Relaxed structures: Fm-3m MgO(100) on P21/m HfSe3(001)

9 cells of MgO(100) on 4 of HfSe3(001), with [01-2] along [1-20]; the film is strained by +3.6% and −2.0% in the plane and −0.3% along its normal. The learned potential PET-MAD placed the film on the substrate, for up to three pairs of terminations. DFT then relaxed up to 6 Å on each side of the interface, with the rest of the substrate held and the rest of the film rigid, and the same atoms of each slab alone.

The interface (24 Hf, 81 Mg, 81 O and 72 Se atoms), relaxed in r2SCAN+rVV10:
258
Lattice="7.4461 5.3766 0 -7.4461 5.3766 0 0 0 60.48" pbc="T T F"
Se -2.799 2.143 7.881
Se 0.925 2.143 7.881
Se -6.514 5.163 7.86
Se -2.791 5.163 7.86
Se 0.932 5.163 7.86
Se 4.656 5.163 7.86
Se -2.799 7.519 7.881
Se 0.925 7.519 7.881
Hf -0.933 0.96 9.482
Hf -4.657 6.336 9.482
Hf -0.933 6.336 9.482
Hf 2.79 6.336 9.482
Se -4.654 3.65 10.471
Se -0.931 3.65 10.471
Se 2.793 3.65 10.471
Se -0.93 9.026 10.471
Se 0.93 0.956 11.451
Se -2.793 6.333 11.451
Se 0.93 6.333 11.451
Se 4.653 6.333 11.451
Hf -2.792 3.645 12.438
Hf 0.931 3.645 12.438
Hf 4.654 3.645 12.438
Hf 0.931 9.022 12.438
Se -0.931 2.452 14.036
Se 2.792 2.452 14.036
Se -0.931 7.828 14.036
Se 2.792 7.828 14.036
Se -4.654 4.816 14.068
Se -0.931 4.816 14.068
Se 2.792 4.816 14.068
Se 6.515 4.816 14.068
Se 0.931 1.014 17.279
Se -2.792 3.378 17.311
Se 0.931 3.378 17.311
Se 4.654 3.378 17.311
Se -2.792 6.39 17.279
Se 0.931 6.39 17.279
Se 4.654 6.39 17.279
Se 0.931 8.754 17.311
Hf -0.931 2.184 18.909
Hf 2.792 2.184 18.909
Hf -0.931 7.561 18.909
Hf 2.792 7.561 18.909
Se -4.654 4.875 19.887
Se -0.931 4.875 19.887
Se 2.792 4.875 19.887
Se 6.515 4.875 19.887
Se -2.792 2.185 20.875
Se 0.931 2.185 20.875
Se -2.792 7.561 20.875
Se 0.931 7.561 20.875
Hf -6.515 4.876 21.854
Hf -2.792 4.876 21.854
Hf 0.931 4.876 21.854
Hf 4.654 4.876 21.854
Se -4.654 3.683 23.451
Se -0.931 3.683 23.451
Se 2.792 3.683 23.451
Se -4.654 6.047 23.484
Se -0.931 6.047 23.484
Se 2.792 6.047 23.484
Se 6.515 6.047 23.484
Se -0.931 9.059 23.451
Se -2.792 2.244 26.694
Se 0.931 2.244 26.694
Se -2.792 4.609 26.726
Se 0.931 4.609 26.726
Se 4.654 4.609 26.726
Se -2.792 7.621 26.694
Se 0.931 7.621 26.694
Se 0.931 9.985 26.726
Hf -4.654 3.415 28.324
Hf -0.931 3.415 28.324
Hf 2.792 3.415 28.324
Hf -0.931 8.792 28.324
Se -0.926 0.731 29.284
Se -4.652 6.106 29.297
Se -0.935 6.104 29.289
Se 2.791 6.105 29.277
Se -2.791 3.418 30.289
Se 0.93 3.414 30.29
Se 4.653 3.413 30.285
Se 0.932 8.793 30.284
Hf 0.935 6.101 31.243
Hf 4.652 6.107 31.238
Hf 0.925 0.733 31.256
Hf -2.789 6.103 31.261
Se 2.761 4.925 32.842
Se 6.46 4.908 32.82
Se -0.865 7.293 32.843
Se 2.831 7.287 32.833
Se -0.896 1.894 32.886
Se -4.72 4.922 32.865
Se -0.973 4.931 32.885
Se -4.592 7.279 32.886
Mg -0.634 1.246 36.024
O 1.431 1.54 35.988
Mg -3.113 3.032 36.031
O -1.046 3.333 36.007
Mg 1.022 3.631 36.033
O 3.092 3.926 36.002
Mg 5.159 4.229 36.027
Mg -5.595 4.824 36.023
O -3.522 5.123 35.991
Mg -1.458 5.418 36.024
O 0.613 5.721 35.984
Mg 2.678 6.019 36.028
O 4.744 6.318 35.982
Mg -3.943 7.218 36.021
O -1.878 7.516 35.992
Mg 0.194 7.812 36.024
O 2.261 8.114 35.998
O -0.215 9.901 35.994
O -0.633 1.24 38.101
Mg 1.436 1.539 38.094
O -3.115 3.032 38.103
Mg -1.046 3.332 38.098
O 1.023 3.631 38.104
Mg 3.092 3.928 38.097
O 5.16 4.229 38.101
O -5.595 4.827 38.101
Mg -3.527 5.125 38.094
O -1.458 5.424 38.102
Mg 0.609 5.722 38.094
O 2.678 6.021 38.102
Mg 4.746 6.319 38.094
O -3.942 7.214 38.101
Mg -1.874 7.513 38.094
O 0.194 7.811 38.101
Mg 2.262 8.112 38.096
Mg -0.217 9.903 38.095
Mg -0.632 1.241 40.187
O 1.436 1.54 40.187
Mg -3.115 3.033 40.188
O -1.046 3.332 40.187
Mg 1.023 3.631 40.188
O 3.091 3.929 40.187
Mg 5.16 4.228 40.187
Mg -5.596 4.826 40.187
O -3.528 5.124 40.187
Mg -1.459 5.423 40.187
O 0.609 5.722 40.187
Mg 2.677 6.02 40.187
O 4.746 6.319 40.187
Mg -3.942 7.215 40.187
O -1.874 7.514 40.187
Mg 0.195 7.812 40.187
O 2.263 8.111 40.187
O -0.218 9.903 40.187
O -0.632 1.241 42.276
Mg 1.436 1.54 42.276
O -3.114 3.033 42.276
Mg -1.046 3.332 42.276
O 1.022 3.631 42.276
Mg 3.091 3.929 42.276
O 5.159 4.228 42.276
O -5.596 4.825 42.276
Mg -3.528 5.124 42.276
O -1.46 5.423 42.276
Mg 0.609 5.721 42.276
O 2.677 6.02 42.276
Mg 4.746 6.319 42.276
O -3.942 7.215 42.276
Mg -1.873 7.514 42.276
O 0.195 7.812 42.276
Mg 2.264 8.111 42.276
Mg -0.219 9.903 42.276
Mg -0.632 1.241 44.363
O 1.436 1.54 44.363
Mg -3.114 3.033 44.363
O -1.046 3.332 44.363
Mg 1.022 3.631 44.363
O 3.091 3.929 44.363
Mg 5.159 4.228 44.363
Mg -5.596 4.825 44.363
O -3.528 5.124 44.363
Mg -1.46 5.423 44.363
O 0.609 5.721 44.363
Mg 2.677 6.02 44.363
O 4.746 6.319 44.363
Mg -3.942 7.215 44.363
O -1.873 7.514 44.363
Mg 0.195 7.812 44.363
O 2.264 8.111 44.363
O -0.219 9.903 44.363
O -0.632 1.241 46.449
Mg 1.436 1.54 46.449
O -3.114 3.033 46.449
Mg -1.046 3.332 46.449
O 1.022 3.631 46.449
Mg 3.091 3.929 46.449
O 5.159 4.228 46.449
O -5.596 4.825 46.449
Mg -3.528 5.124 46.449
O -1.46 5.423 46.449
Mg 0.609 5.721 46.449
O 2.677 6.02 46.449
Mg 4.746 6.319 46.449
O -3.942 7.215 46.449
Mg -1.873 7.514 46.449
O 0.195 7.812 46.449
Mg 2.264 8.111 46.449
Mg -0.219 9.903 46.449
Mg -0.633 1.241 48.537
O 1.435 1.539 48.521
Mg -3.115 3.033 48.537
O -1.047 3.331 48.521
Mg 1.022 3.631 48.537
O 3.09 3.929 48.521
Mg 5.158 4.228 48.537
Mg -5.597 4.825 48.537
O -3.529 5.123 48.521
Mg -1.46 5.423 48.537
O 0.608 5.721 48.521
Mg 2.676 6.02 48.537
O 4.745 6.318 48.521
Mg -3.942 7.215 48.537
O -1.874 7.513 48.521
Mg 0.194 7.812 48.537
O 2.263 8.11 48.521
O -0.22 9.902 48.521
O -0.633 1.24 50.604
Mg 1.436 1.54 50.622
O -3.115 3.032 50.604
Mg -1.046 3.332 50.622
O 1.021 3.63 50.604
Mg 3.09 3.93 50.622
O 5.158 4.227 50.604
O -5.598 4.824 50.604
Mg -3.528 5.124 50.622
O -1.461 5.422 50.604
Mg 0.608 5.722 50.622
O 2.676 6.019 50.604
Mg 4.745 6.319 50.622
O -3.943 7.214 50.604
Mg -1.874 7.514 50.622
O 0.194 7.811 50.604
Mg 2.263 8.111 50.622
Mg -0.219 9.904 50.622
Mg -0.632 1.241 52.699
O 1.437 1.539 52.718
Mg -3.114 3.033 52.699
O -1.046 3.331 52.718
Mg 1.023 3.63 52.699
O 3.091 3.928 52.718
Mg 5.16 4.228 52.699
Mg -5.596 4.825 52.699
O -3.527 5.123 52.718
Mg -1.459 5.422 52.699
O 0.609 5.721 52.718
Mg 2.677 6.02 52.699
O 4.746 6.318 52.718
Mg -3.941 7.215 52.699
O -1.873 7.513 52.718
Mg 0.195 7.812 52.699
O 2.264 8.11 52.718
O -0.218 9.902 52.718

The strained slab of Fm-3m MgO(100) alone (81 Mg and 81 O atoms), relaxed in r2SCAN+rVV10:
162
Lattice="7.4461 5.3766 0 -7.4461 5.3766 0 0 0 30.24" pbc="T T F"
O 1.437 1.541 6.742
O -1.045 3.333 6.742
O 3.092 3.93 6.742
O -3.527 5.125 6.742
O 0.61 5.723 6.742
O 4.746 6.32 6.742
O -1.872 7.515 6.742
O 2.264 8.112 6.742
O -0.218 9.904 6.742
Mg -0.631 1.242 6.784
Mg -3.113 3.034 6.784
Mg 1.023 3.632 6.784
Mg 5.16 4.229 6.784
Mg -5.596 4.827 6.784
Mg -1.459 5.424 6.784
Mg 2.678 6.021 6.784
Mg -3.941 7.216 6.784
Mg 0.196 7.814 6.784
O -0.631 1.242 8.859
Mg 1.437 1.541 8.851
O -3.113 3.034 8.859
Mg -1.045 3.333 8.851
O 1.023 3.632 8.859
Mg 3.092 3.93 8.851
O 5.16 4.229 8.858
O -5.595 4.827 8.859
Mg -3.527 5.125 8.851
O -1.459 5.424 8.859
Mg 0.61 5.723 8.851
O 2.678 6.021 8.859
Mg 4.746 6.32 8.851
O -3.941 7.216 8.859
Mg -1.872 7.515 8.851
O 0.196 7.814 8.859
Mg 2.264 8.112 8.851
Mg -0.218 9.904 8.851
Mg -0.631 1.242 10.945
O 1.437 1.541 10.944
Mg -3.113 3.034 10.945
O -1.045 3.333 10.944
Mg 1.023 3.632 10.945
O 3.092 3.93 10.944
Mg 5.16 4.229 10.945
Mg -5.595 4.827 10.945
O -3.527 5.125 10.944
Mg -1.459 5.424 10.945
O 0.61 5.723 10.944
Mg 2.678 6.021 10.945
O 4.746 6.32 10.944
Mg -3.941 7.216 10.945
O -1.872 7.515 10.944
Mg 0.196 7.813 10.945
O 2.264 8.112 10.944
O -0.218 9.904 10.944
O -0.631 1.242 13.034
Mg 1.437 1.541 13.034
O -3.113 3.034 13.034
Mg -1.045 3.333 13.034
O 1.023 3.632 13.034
Mg 3.092 3.931 13.034
O 5.16 4.229 13.034
O -5.595 4.827 13.034
Mg -3.527 5.125 13.034
O -1.459 5.424 13.034
Mg 0.61 5.723 13.034
O 2.678 6.021 13.034
Mg 4.746 6.32 13.034
O -3.941 7.216 13.034
Mg -1.872 7.515 13.034
O 0.196 7.814 13.034
Mg 2.264 8.112 13.034
Mg -0.218 9.904 13.034
Mg -0.631 1.242 15.12
O 1.437 1.541 15.12
Mg -3.113 3.034 15.12
O -1.045 3.333 15.12
Mg 1.023 3.632 15.12
O 3.092 3.931 15.12
Mg 5.16 4.229 15.12
Mg -5.595 4.827 15.12
O -3.527 5.125 15.12
Mg -1.459 5.424 15.12
O 0.61 5.723 15.12
Mg 2.678 6.021 15.12
O 4.746 6.32 15.12
Mg -3.941 7.216 15.12
O -1.872 7.515 15.12
Mg 0.196 7.814 15.12
O 2.264 8.112 15.12
O -0.218 9.904 15.12
O -0.631 1.242 17.206
Mg 1.437 1.541 17.206
O -3.113 3.034 17.206
Mg -1.045 3.333 17.206
O 1.023 3.632 17.206
Mg 3.092 3.931 17.206
O 5.16 4.229 17.206
O -5.595 4.827 17.206
Mg -3.527 5.125 17.206
O -1.459 5.424 17.206
Mg 0.61 5.723 17.206
O 2.678 6.021 17.206
Mg 4.746 6.32 17.206
O -3.941 7.216 17.206
Mg -1.872 7.515 17.206
O 0.196 7.814 17.206
Mg 2.264 8.112 17.206
Mg -0.218 9.904 17.206
Mg -0.632 1.242 19.295
O 1.436 1.54 19.278
Mg -3.114 3.034 19.295
O -1.046 3.332 19.278
Mg 1.022 3.632 19.295
O 3.091 3.93 19.278
Mg 5.159 4.229 19.295
Mg -5.596 4.827 19.295
O -3.528 5.124 19.278
Mg -1.46 5.424 19.295
O 0.609 5.722 19.278
Mg 2.677 6.021 19.295
O 4.745 6.319 19.278
Mg -3.942 7.216 19.295
O -1.873 7.514 19.278
Mg 0.195 7.814 19.295
O 2.263 8.111 19.278
O -0.219 9.904 19.278
O -0.633 1.241 21.361
Mg 1.437 1.541 21.38
O -3.115 3.033 21.361
Mg -1.046 3.333 21.38
O 1.022 3.631 21.361
Mg 3.091 3.931 21.38
O 5.159 4.228 21.361
O -5.597 4.825 21.361
Mg -3.528 5.125 21.38
O -1.46 5.423 21.361
Mg 0.609 5.723 21.38
O 2.677 6.02 21.361
Mg 4.746 6.32 21.38
O -3.942 7.215 21.361
Mg -1.873 7.515 21.38
O 0.195 7.812 21.361
Mg 2.264 8.113 21.38
Mg -0.218 9.905 21.38
Mg -0.631 1.242 23.456
O 1.437 1.54 23.475
Mg -3.113 3.034 23.456
O -1.045 3.332 23.475
Mg 1.024 3.631 23.456
O 3.092 3.93 23.475
Mg 5.16 4.229 23.456
Mg -5.595 4.826 23.456
O -3.527 5.124 23.475
Mg -1.458 5.423 23.456
O 0.61 5.722 23.475
Mg 2.678 6.021 23.456
O 4.747 6.319 23.475
Mg -3.94 7.216 23.456
O -1.872 7.514 23.475
Mg 0.196 7.813 23.456
O 2.265 8.111 23.475
O -0.217 9.903 23.475
